Relaxed structures: In0.25Ga0.75As0.6875Sb0.3125/In0.3125Ga0.6875As0.5Sb0.5 on InP(001)

Each layer is strained to the substrate's lattice, and an alloy is one quasirandom cell.

Bulk In0.3125Ga0.6875As0.5Sb0.5, strained in its (001) plane (8 As, 11 Ga, 5 In and 8 Sb atoms), relaxed in r2SCAN+rVV10:
32
Lattice="8.3226 0 0 0 8.3226 0 0 0 12.265" pbc="T T T"
Ga 4.151 0.123 0.579
Ga 4.233 4.074 0.692
In 0.06 8.295 0.696
Ga 8.225 4.166 0.783
Sb 6.129 0.039 2.226
As 6.202 4.108 2.161
Sb 2.099 4.199 2.272
Sb 2.245 8.281 2.345
In 6.107 6.127 3.808
In 6.204 2.18 3.939
Ga 2.248 6.227 3.944
In 2.1 2.091 4.073
Sb 0.057 6.301 5.391
As 8.268 2.025 5.527
As 4.13 6.193 5.527
As 4.198 2.119 5.617
Ga 4.228 8.307 6.888
Ga 8.21 0.071 6.972
Ga 4.161 4.168 6.981
In 0.006 4.103 7.08
Sb 2.09 0.024 8.433
As 6.189 0.016 8.4
As 2.222 4.131 8.475
As 6.106 4.155 8.47
Ga 6.186 6.252 9.769
Ga 6.12 2.086 9.862
Ga 2.121 6.13 9.861
Ga 2.22 2.186 9.956
Sb 8.316 2.185 11.342
Sb 8.287 6.118 11.31
As 4.186 2.12 11.425
Sb 4.183 6.239 11.438

A superlattice of the two layers (30 As, 34 Ga, 14 In and 18 Sb atoms), relaxed in r2SCAN:
96
Lattice="8.3226 0 0 0 8.3226 0 0 0 36.1553" pbc="T T T"
Ga 4.236 4.173 0.812
Ga 4.179 8.313 0.822
In 8.291 0.041 0.897
Ga 8.215 4.137 0.873
As 2.195 0.012 2.293
Sb 2.091 4.153 2.298
As 6.2 4.175 2.313
As 6.111 8.307 2.361
Ga 6.169 2.083 3.714
Ga 6.186 6.237 3.739
Ga 2.119 6.348 3.723
Ga 2.142 1.98 3.755
As 8.322 2.034 4.989
As 0.018 6.282 5.014
As 4.149 2.056 5.205
As 4.121 6.26 5.172
In 0.126 4.145 6.527
Ga 4.068 4.171 6.523
In 0.02 0.009 6.64
Ga 4.147 8.304 6.613
As 6.131 8.261 8.042
As 2.2 0.017 8.15
As 2.217 4.134 8.131
Sb 6.148 4.224 8.056
Ga 2.149 6.23 9.489
Ga 6.181 6.357 9.535
Ga 2.236 2.081 9.591
In 6.108 1.971 9.65
Sb 0 6.22 11.002
Sb 0.103 2.115 11.113
Sb 4.161 6.287 11.172
As 4.07 2.02 11.265
Ga 4.235 4.078 12.596
Ga 8.22 4.194 12.645
Ga 4.109 0.062 12.793
In 0.044 8.296 12.83
As 6.208 4.142 14.082
Sb 2.09 4.179 14.09
As 6.139 0.02 14.229
As 2.177 0.004 14.344
Ga 6.181 6.207 15.526
Ga 6.227 2.119 15.567
Ga 2.084 2.084 15.657
Ga 2.133 6.255 15.672
As 8.281 6.137 16.889
As 4.172 2.128 17.001
As 8.302 2.174 16.962
As 4.199 6.211 17.036
Ga 4.177 0.024 18.32
Ga 8.255 4.186 18.417
In 0.009 8.286 18.382
Ga 4.219 4.15 18.453
As 6.24 4.131 19.848
Sb 6.13 0.017 19.982
Sb 2.077 4.224 19.998
Sb 2.216 8.254 20.033
In 6.209 2.198 21.638
In 6.132 6.104 21.553
Ga 2.227 6.236 21.679
In 2.097 2.079 21.759
As 8.272 2.031 23.238
As 4.129 6.191 23.245
Sb 0.061 6.304 23.15
As 4.195 2.125 23.316
Ga 4.229 8.314 24.603
Ga 8.21 0.086 24.702
Ga 4.158 4.165 24.705
In 0.008 4.094 24.816
As 6.188 0.024 26.125
Sb 2.094 0.026 26.158
As 2.226 4.126 26.211
As 6.101 4.151 26.206
Ga 6.184 6.259 27.5
Ga 6.121 2.079 27.603
Ga 2.125 6.13 27.593
Ga 2.221 2.181 27.691
Sb 8.289 6.115 29.042
Sb 8.318 2.183 29.086
As 4.182 2.103 29.163
Sb 4.182 6.249 29.18
Ga 4.129 0.125 30.619
Ga 4.243 4.066 30.672
In 0.09 8.288 30.702
Ga 8.215 4.168 30.791
Sb 6.15 0.046 32.219
As 6.184 4.105 32.169
Sb 2.12 4.195 32.244
Sb 2.229 8.286 32.421
In 6.084 6.142 33.803
In 6.213 2.169 33.953
Ga 2.257 6.178 33.965
In 2.087 2.145 34.113
Sb 0.044 6.154 35.373
As 4.208 2.097 35.642
As 8.254 2.191 35.576
As 4.136 6.218 35.554
